Relaxed point defects in HfW2C3 (P63/mmc)

Each is one defect in a periodic cell, named by the atoms that it adds and removes. Nearby atoms may have rearranged, and its site needn't be the most stable one. Unless it was free, the lattice is the bulk crystal's, which may come from another functional.

Cu in place of one Hf atom (C54CuHf17W36), relaxed in r2SCAN:
108
Lattice="-9.1386 0 0 4.5693 -7.9143 0 0 0 16.3099" pbc="T T T"
Hf -3.078 -5.331 0
Hf 0 -5.276 0.001
Hf 3.078 -5.331 0
Hf -4.569 -2.638 -0.001
Hf -1.492 -2.583 0
Hf 1.492 -2.583 0
Hf -6.155 0 0
Hf -2.983 0 0
Cu 0 0 0
C -4.569 -6.186 1.429
C -1.533 -6.161 1.406
C 1.533 -6.161 1.406
C -6.098 -3.52 1.403
C -3.041 -3.52 1.403
C 0 -3.506 1.406
C -7.642 -0.864 1.429
C -4.569 -0.873 1.403
C -1.497 -0.864 1.429
W -3.052 -7.038 2.684
W 0 -7.036 2.677
W 3.052 -7.038 2.684
W -4.569 -4.392 2.682
W -1.524 -4.396 2.677
W 1.524 -4.396 2.677
W -6.088 -1.761 2.682
W -3.051 -1.761 2.682
W 0 -1.752 2.684
C -4.569 -6.155 4.087
C -1.524 -6.156 4.084
C 1.524 -6.156 4.084
C -6.091 -3.516 4.082
C -3.048 -3.516 4.082
C 0 -3.516 4.084
C -7.615 -0.88 4.087
C -4.569 -0.881 4.082
C -1.524 -0.88 4.087
W -3.046 -7.035 5.479
W 0 -7.034 5.475
W 3.046 -7.035 5.479
W -4.569 -4.396 5.478
W -1.523 -4.397 5.475
W 1.523 -4.397 5.475
W -6.092 -1.759 5.478
W -3.047 -1.759 5.478
W 0 -1.759 5.479
C -1.522 -6.155 6.749
C 1.522 -6.155 6.749
C -6.092 -3.517 6.75
C -3.046 -3.517 6.75
C 0 -3.518 6.749
C -4.569 -0.88 6.75
C -4.569 -6.154 6.752
C -7.614 -0.88 6.752
C -1.524 -0.88 6.752
Hf -3.046 -5.276 8.155
Hf 0 -5.276 8.154
Hf 3.046 -5.276 8.155
Hf -4.569 -2.638 8.156
Hf -1.523 -2.638 8.155
Hf 1.523 -2.638 8.155
Hf -6.092 0 8.155
Hf -3.046 0 8.155
Hf 0 0 8.155
C -3.045 -7.034 9.558
C 0 -7.035 9.56
C 3.045 -7.034 9.558
C -4.569 -4.396 9.561
C -1.523 -4.397 9.56
C 1.523 -4.397 9.56
C -6.092 -1.759 9.561
C -3.047 -1.759 9.561
C 0 -1.76 9.558
W -4.569 -6.155 10.831
W -1.523 -6.155 10.832
W 1.523 -6.155 10.832
W -6.092 -3.517 10.835
W -3.047 -3.517 10.835
W 0 -3.518 10.832
W -7.615 -0.88 10.831
W -4.569 -0.88 10.835
W -1.523 -0.88 10.831
C -3.046 -7.035 12.223
C 0 -7.033 12.228
C 3.046 -7.035 12.223
C -4.569 -4.398 12.226
C -1.521 -4.398 12.228
C 1.521 -4.398 12.228
C -6.093 -1.758 12.226
C -3.045 -1.758 12.226
C 0 -1.759 12.223
W -4.569 -6.162 13.626
W -1.519 -6.153 13.628
W 1.519 -6.153 13.628
W -6.094 -3.518 13.633
W -3.045 -3.518 13.633
W 0 -3.523 13.628
W -7.621 -0.876 13.626
W -4.569 -0.878 13.633
W -1.518 -0.876 13.626
C -3.072 -7.05 14.881
C 3.072 -7.05 14.881
C 0 -7.041 14.907
C -4.569 -4.409 14.904
C -1.528 -4.394 14.907
C 1.528 -4.394 14.907
C -6.103 -1.753 14.904
C -3.036 -1.753 14.904
C 0 -1.728 14.881

Cu in place of one W atom (C54CuHf18W35), relaxed in r2SCAN:
108
Lattice="-9.1386 0 0 4.5693 -7.9143 0 0 0 16.3099" pbc="T T T"
Hf -3.046 -5.277 0.032
Hf -9.138 0 0.032
Hf -6.093 0 0.032
C 1.523 -6.159 1.408
C -4.616 -6.129 1.421
C -1.477 -6.129 1.421
C -6.09 -3.516 1.408
C -3.046 -3.523 1.409
C -0.003 -3.516 1.408
C -7.616 -0.933 1.421
C -4.574 -0.877 1.409
C -1.519 -0.877 1.409
Cu -3.046 -7.035 2.495
W 0.009 -7.019 2.675
W 3.037 -7.019 2.675
W -4.587 -4.397 2.675
W -1.505 -4.397 2.675
W 1.523 -4.397 2.692
W -6.101 -1.774 2.675
W -3.046 -1.759 2.681
W 0.009 -1.774 2.675
C 1.523 -6.143 4.089
C -6.103 -3.524 4.089
C -3.046 -3.521 4.064
C 0.011 -3.524 4.089
C -4.573 -0.877 4.064
C -1.52 -0.877 4.064
C -4.667 -6.099 4.151
C -1.426 -6.099 4.151
C -7.616 -0.992 4.151
W -3.046 -7.035 5.352
W 0.011 -7.025 5.477
W 3.035 -7.025 5.477
W -4.583 -4.392 5.477
W -1.509 -4.392 5.477
W 1.523 -4.397 5.482
W -6.095 -1.773 5.477
W -3.046 -1.759 5.488
W 0.002 -1.773 5.477
C -4.563 -6.159 6.723
C -1.53 -6.159 6.723
C -7.616 -0.872 6.723
C 1.523 -6.159 6.758
C -6.09 -3.516 6.758
C -3.046 -3.514 6.753
C -0.003 -3.516 6.758
C -4.566 -0.881 6.753
C -1.526 -0.881 6.753
Hf -3.046 -5.276 8.134
Hf -6.092 0 8.134
Hf 0 0 8.134
Hf -0.001 -5.277 8.153
Hf 3.047 -5.277 8.153
Hf -4.57 -2.638 8.154
Hf -1.523 -2.638 8.154
Hf 1.523 -2.637 8.153
Hf -3.046 0 8.154
C -3.046 -7.035 9.552
C -0.004 -7.036 9.559
C 3.05 -7.036 9.559
C -4.567 -4.399 9.559
C -1.526 -4.399 9.559
C 1.523 -4.397 9.557
C -6.093 -1.755 9.559
C -3.046 -1.759 9.563
C 0.001 -1.755 9.559
W -4.567 -6.157 10.833
W -1.525 -6.157 10.833
W 1.523 -6.156 10.833
W -6.092 -3.517 10.833
W -3.046 -3.519 10.835
W 0 -3.517 10.833
W -7.616 -0.877 10.833
W -4.571 -0.878 10.835
W -1.521 -0.878 10.835
C -3.046 -7.035 12.237
C -0.002 -7.035 12.235
C 3.048 -7.035 12.235
C -4.569 -4.398 12.235
C -1.524 -4.398 12.235
C 1.523 -4.397 12.236
C -6.093 -1.757 12.235
C -3.046 -1.759 12.237
C 0.001 -1.757 12.235
W -4.566 -6.157 13.638
W -1.526 -6.157 13.638
W 1.523 -6.161 13.633
W -6.088 -3.515 13.633
W -3.046 -3.521 13.64
W -0.004 -3.515 13.633
W -7.616 -0.876 13.638
W -4.572 -0.878 13.64
W -1.52 -0.878 13.64
C -3.046 -7.035 14.922
C -0.005 -7.037 14.911
C 3.052 -7.037 14.911
C -4.565 -4.401 14.911
C -1.527 -4.401 14.911
C 1.523 -4.397 14.895
C -6.094 -1.753 14.911
C -3.046 -1.759 14.908
C 0.001 -1.753 14.911
Hf 0.007 -5.272 16.287
Hf 3.039 -5.272 16.287
Hf -4.567 -2.637 16.306
Hf -1.526 -2.637 16.306
Hf 1.523 -2.646 16.287
Hf -3.046 -0.003 16.306

Cu in place of one C atom (C53CuHf18W36), relaxed in r2SCAN:
108
Lattice="-9.1386 0 0 4.5693 -7.9143 0 0 0 16.3099" pbc="T T T"
Hf -4.569 -7.903 0.006
Hf -6.083 -5.282 0.006
Hf -3.056 -5.282 0.006
C -4.569 -6.156 1.438
C -1.501 -6.152 1.378
C 1.501 -6.152 1.378
C -6.107 -3.5 1.378
C -3.032 -3.5 1.378
C 0 -3.517 1.414
C -7.608 -0.9 1.378
C -4.569 -0.879 1.391
C -1.531 -0.9 1.378
W -2.956 -7.087 2.605
W 2.956 -7.087 2.605
W -4.569 -4.293 2.605
W 0 -7.033 2.672
W -1.526 -4.398 2.677
W 1.526 -4.398 2.677
W -6.094 -1.76 2.672
W -3.045 -1.76 2.672
W 0 -1.756 2.677
Cu -4.569 -6.156 4.077
C -1.505 -6.175 4.077
C 1.505 -6.175 4.077
C -6.085 -3.493 4.077
C -3.054 -3.493 4.077
C 0 -3.517 4.077
C -7.59 -0.885 4.077
C -4.569 -0.879 4.077
C -1.549 -0.885 4.077
W 0 -7.033 5.483
W -1.526 -4.398 5.478
W 1.526 -4.398 5.478
W -6.094 -1.76 5.483
W -3.045 -1.76 5.483
W 0 -1.756 5.478
W -2.956 -7.087 5.55
W 2.956 -7.087 5.55
W -4.569 -4.293 5.55
C -4.569 -6.156 6.717
C 0 -3.517 6.741
C -1.501 -6.152 6.777
C 1.501 -6.152 6.777
C -6.107 -3.5 6.777
C -3.032 -3.5 6.777
C -7.608 -0.9 6.777
C -4.569 -0.879 6.764
C -1.531 -0.9 6.777
Hf -4.569 -7.903 8.149
Hf -6.083 -5.282 8.149
Hf -3.056 -5.282 8.149
Hf 0 -5.273 8.167
Hf -4.569 -2.636 8.17
Hf -1.521 -2.64 8.167
Hf 1.521 -2.64 8.167
Hf -6.091 -0.001 8.17
Hf -3.048 -0.001 8.17
C -3.048 -7.034 9.566
C 0 -7.035 9.569
C 3.048 -7.034 9.566
C -4.569 -4.399 9.566
C -1.528 -4.4 9.568
C 1.528 -4.4 9.568
C -6.092 -1.759 9.569
C -3.046 -1.759 9.569
C 0 -1.753 9.568
W -4.569 -6.156 10.838
W -1.524 -6.155 10.837
W 1.524 -6.155 10.837
W -6.092 -3.518 10.837
W -3.046 -3.518 10.837
W 0 -3.517 10.836
W -7.616 -0.879 10.837
W -4.569 -0.879 10.838
W -1.522 -0.879 10.837
C -3.047 -7.035 12.232
C 0 -7.033 12.232
C 3.047 -7.035 12.232
C -4.569 -4.397 12.232
C -1.522 -4.396 12.232
C 1.522 -4.396 12.232
C -6.094 -1.76 12.232
C -3.044 -1.76 12.232
C 0 -1.76 12.232
W -4.569 -6.156 13.627
W -1.524 -6.155 13.628
W 1.524 -6.155 13.628
W -6.092 -3.518 13.628
W -3.046 -3.518 13.628
W 0 -3.517 13.629
W -7.616 -0.879 13.628
W -4.569 -0.879 13.627
W -1.522 -0.879 13.628
C -3.048 -7.034 14.899
C 0 -7.035 14.896
C 3.048 -7.034 14.899
C -4.569 -4.399 14.899
C -1.528 -4.4 14.897
C 1.528 -4.4 14.897
C -6.092 -1.759 14.896
C -3.046 -1.759 14.896
C 0 -1.753 14.897
Hf 0 -5.273 16.298
Hf -4.569 -2.636 16.295
Hf -1.521 -2.64 16.298
Hf 1.521 -2.64 16.298
Hf -6.091 -0.001 16.295
Hf -3.048 -0.001 16.295
